Relaxed surfaces of Cu2TlSe2S (Cmc21)

Miller indices refer to the conventional cell with roughly a = 11.9 Å, b = 6.9 Å, c = 6.6 Å. A slab's termination, or an adsorbate's site, needn't be the most stable one. Unless it was free, the lattice is the bulk crystal's, which may come from another functional.

A (100) slab (8 Cu, 4 S, 8 Se and 4 Tl atoms), relaxed in r2SCAN:
24
Lattice="6.5907 0 0 0 6.8669 0 0 0 24.7883" pbc="T T F"
Se 5.549 1.189 7.123
Se 2.253 5.678 7.123
Cu 3.379 0.68 7.85
Cu 0.084 6.187 7.85
Tl 0.013 2.207 9.332
Tl 3.308 4.66 9.332
S 2.669 2.071 9.418
S 5.964 4.796 9.418
Cu 3.305 1.13 11.371
Cu 0.009 5.737 11.371
Se 5.677 1.062 11.609
Se 2.382 5.805 11.609
Se 2.382 2.371 13.179
Se 5.677 4.495 13.179
Cu 0.009 2.303 13.417
Cu 3.305 4.564 13.417
S 5.964 1.362 15.371
S 2.669 5.505 15.371
Tl 3.308 1.226 15.457
Tl 0.013 5.641 15.457
Cu 0.084 2.753 16.938
Cu 3.379 4.114 16.938
Se 2.253 2.245 17.665
Se 5.549 4.622 17.665

A (010) slab (12 Cu, 6 S, 12 Se and 6 Tl atoms), relaxed in r2SCAN:
36
Lattice="6.5907 0 0 0 11.9421 0 0 0 22.6596" pbc="T T F"
Se 5.654 2.223 7.045
Se 5.654 9.719 7.045
S 6.005 5.971 7.382
Cu 3.55 1.906 7.891
Cu 3.55 10.036 7.891
Tl 3.587 5.971 7.981
Tl 6.468 0 8.228
S 2.548 0 8.352
Cu 6.517 4.02 8.359
Cu 6.517 7.922 8.359
Se 2.286 3.735 8.625
Se 2.286 8.207 8.625
Se 5.616 3.762 10.585
Se 5.616 8.18 10.585
Cu 3.242 4.023 10.809
Cu 3.242 7.919 10.809
Tl 3.286 0 10.908
S 5.925 0 10.851
S 2.63 5.971 11.809
Tl 6.581 5.971 11.752
Cu 6.537 1.948 11.85
Cu 6.537 9.994 11.85
Se 2.321 2.209 12.075
Se 2.321 9.733 12.075
Se 5.582 2.236 14.034
Se 5.582 9.706 14.034
Cu 3.222 1.951 14.3
S 5.844 5.971 14.308
Cu 3.222 9.991 14.3
Tl 3.172 5.971 14.432
Tl 0.291 0 14.678
Cu 0.255 4.065 14.768
Cu 0.255 7.877 14.768
S 2.71 0 15.278
Se 2.358 3.748 15.615
Se 2.358 8.194 15.615

A (110) slab (8 Cu, 4 S, 8 Se and 4 Tl atoms), relaxed in r2SCAN:
24
Lattice="6.5907 0 0 0 6.8878 0 0 0 24.324" pbc="T T F"
Se 2.308 1.484 7.061
S 5.961 5.771 7.252
Cu 0.186 0.845 7.697
Tl 3.505 6.124 7.684
Se 5.609 2.44 8.979
Cu 3.215 2.233 9.13
Cu 6.556 4.665 9.099
Se 2.299 4.439 9.406
S 2.644 1.059 10.996
Tl 6.575 1.104 11.105
Se 5.63 5.47 11.17
Cu 3.264 5.766 11.153
Tl 3.279 2.319 13.219
Cu 6.56 4.545 13.171
Se 2.334 4.841 13.154
S 5.939 2.364 13.328
Se 5.594 5.871 14.918
Cu 6.51 1.19 15.194
Cu 3.261 5.645 15.225
Se 2.314 0.983 15.345
Cu 3.481 2.578 16.627
Tl 0.21 4.187 16.64
S 2.666 4.54 17.072
Se 5.603 1.939 17.263

A (001) slab (8 Cu, 4 S, 8 Se and 4 Tl atoms), relaxed in r2SCAN with the first 12 atoms held:
24
Lattice="6.8669 0 0 3.4334 5.971 0 0 0 25.244" pbc="T T F"
Se 7.887 2.209 10.495
Se 4.454 3.762 10.495
S 4.763 0 10.8
Cu 5.707 1.954 11.434
Cu 9.14 4.017 11.434
Tl 2.201 0 11.453
Se 5.847 2.209 13.791
Se 2.413 3.762 13.791
S 2.104 0 14.095
Tl 4.666 0 14.749
Cu 1.16 1.954 14.729
Cu 4.593 4.017 14.729
Se 5.833 2.213 7.223
Se 2.399 3.758 7.223
S 2.076 0 7.69
Tl 4.622 0 8.07
Cu 1.136 1.961 8.115
Cu 4.569 4.01 8.115
Se 1.213 2.026 17.119
Se 4.647 3.945 17.119
S 4.729 0 17.349
Cu 5.771 1.929 17.288
Cu 2.337 4.042 17.288
Tl 2.313 0 19.028
